Relaxed surfaces of NaCl (Fm-3m)

Miller indices refer to the conventional cell with roughly a = 5.5 Å. A slab's termination, or an adsorbate's site, needn't be the most stable one. Unless it was free, the lattice is the bulk crystal's, which may come from another functional.

A (111) slab (8 Cl and 8 Na atoms), relaxed in r2SCAN+rVV10:
16
Lattice="3.9369 0 0 0 6.8189 0 0 0 27.6779" pbc="T T F"
Cl 0 2.135 7.537
Na 1.968 3.191 8.859
Na 0 0.144 9.13
Cl 0 4.589 10.492
Cl 1.968 1.112 10.729
Na 0 2.299 12.225
Na 1.968 5.659 12.227
Cl 0 0 13.839
Cl 1.968 3.409 13.839
Na 1.968 1.16 15.451
Na 0 4.52 15.453
Cl 1.968 5.707 16.948
Cl 0 2.229 17.186
Na 0 6.675 18.548
Na 1.968 3.627 18.819
Cl 0 4.683 20.14

A (111) slab (8 Cl and 8 Na atoms), relaxed in r2SCAN+rVV10:
16
Lattice="3.9369 0 0 0 6.8189 0 0 0 27.6779" pbc="T T F"
Na 0 6.806 7.917
Cl 1.968 1.192 9.002
Cl 0 4.53 8.999
Na 0 2.357 10.627
Na 1.968 5.598 10.614
Cl 0 0.004 12.19
Cl 1.968 3.408 12.269
Na 1.968 1.112 13.821
Na 0 4.57 13.857
Cl 0 2.274 15.409
Cl 1.968 5.679 15.488
Na 0 0.084 17.064
Na 1.968 3.326 17.051
Cl 1.968 1.152 18.679
Cl 0 4.491 18.676
Na 1.968 5.696 19.761

A (111) slab with Cl4 beyond the crystal's formula (10 Cl and 6 Na atoms), relaxed in r2SCAN+rVV10:
16
Lattice="3.9369 0 0 0 6.8189 0 0 0 30.8924" pbc="T T F"
Cl 0 3.519 9.67
Cl 0 5.511 10.059
Cl 1.968 1.1 10.79
Na 0 2.138 12.208
Na 1.968 5.777 12.266
Cl 1.968 3.453 13.762
Cl 0 6.787 13.91
Na 1.968 1.165 15.438
Na 0 4.518 15.454
Cl 1.968 5.714 16.983
Cl 0 2.229 17.131
Na 0 6.724 18.627
Na 1.968 3.544 18.684
Cl 0 4.582 20.103
Cl 1.968 0.171 20.834
Cl 1.968 2.164 21.223

A (111) slab with Na beyond the crystal's formula (4 Cl and 5 Na atoms, net moment 0.2 μB), relaxed in r2SCAN+rVV10:
9
Lattice="3.9369 0 0 -1.9685 3.4095 0 0 0 27.6779" pbc="T T F"
Na 0 0 7.321
Cl 1.968 1.136 8.999
Na 0 2.273 10.62
Cl 0 0 12.231
Na 1.968 1.136 13.839
Cl 0 2.273 15.447
Na 0 0 17.058
Cl 1.968 1.136 18.679
Na 0 2.273 20.357

A (111) slab with Na3 beyond the crystal's formula (3 Cl and 6 Na atoms), relaxed in r2SCAN+rVV10:
9
Lattice="3.9369 0 0 -1.9685 3.4095 0 0 0 30.8924" pbc="T T F"
Na 0 0 7.758
Na 0 2.273 10.566
Cl 0 0 12.227
Na 1.968 1.136 13.838
Cl 0 2.273 15.446
Na 0 0 17.055
Cl 1.968 1.136 18.666
Na 0 2.273 20.327
Na 1.968 1.136 23.134

A (111) slab with Na3 beyond the crystal's formula (3 Cl and 6 Na atoms), relaxed in r2SCAN+rVV10:
9
Lattice="3.9369 0 0 -1.9685 3.4095 0 0 0 30.8924" pbc="T T F"
Na 0 0 7.579
Na 0 2.273 10.563
Cl 0 0 12.222
Na 1.968 1.136 13.837
Cl 0 2.273 15.446
Na 0 0 17.055
Cl 1.968 1.136 18.67
Na 0 2.273 20.33
Na 1.968 1.136 23.313

A (111) slab with Cl6 beyond the crystal's formula (12 Cl and 6 Na atoms), relaxed in r2SCAN+rVV10:
18
Lattice="3.9369 0 0 0 6.8189 0 0 0 30.8924" pbc="T T F"
Cl 0.006 1.6 7.306
Cl 0.004 3.006 8.813
Cl 1.969 1.078 10.691
Cl 0 4.629 10.658
Na 0.001 2.258 12.184
Na 1.968 5.695 12.248
Cl 1.969 3.413 13.829
Cl 0 6.814 13.857
Na 1.968 1.136 15.446
Na 0 4.546 15.446
Cl 0 2.278 17.036
Cl 1.968 5.679 17.063
Na 1.968 3.396 18.645
Na 3.936 0.015 18.709
Cl 1.968 1.195 20.201
Cl 0 4.463 20.235
Cl 3.933 6.086 22.08
Cl 3.931 0.673 23.586

A (111) slab with Cl6 beyond the crystal's formula (12 Cl and 6 Na atoms, net moment 2 μB), relaxed in r2SCAN+rVV10:
18
Lattice="3.9369 0 0 0 6.8189 0 0 0 30.8924" pbc="T T F"
Cl 1.758 2.032 7.196
Cl 1.056 2.998 8.874
Cl 1.996 1.22 10.686
Cl 0.059 4.487 10.679
Na 1.977 5.622 12.166
Na 0.017 2.306 12.277
Cl 3.924 6.812 13.788
Cl 1.98 3.41 13.886
Na 1.968 1.136 15.446
Na 0 4.546 15.446
Cl 1.957 5.682 17.006
Cl 0.013 2.28 17.104
Na 3.92 6.785 18.616
Na 1.96 3.47 18.727
Cl 1.941 1.053 20.206
Cl 3.878 4.605 20.213
Cl 2.881 6.094 22.018
Cl 2.179 0.241 23.696
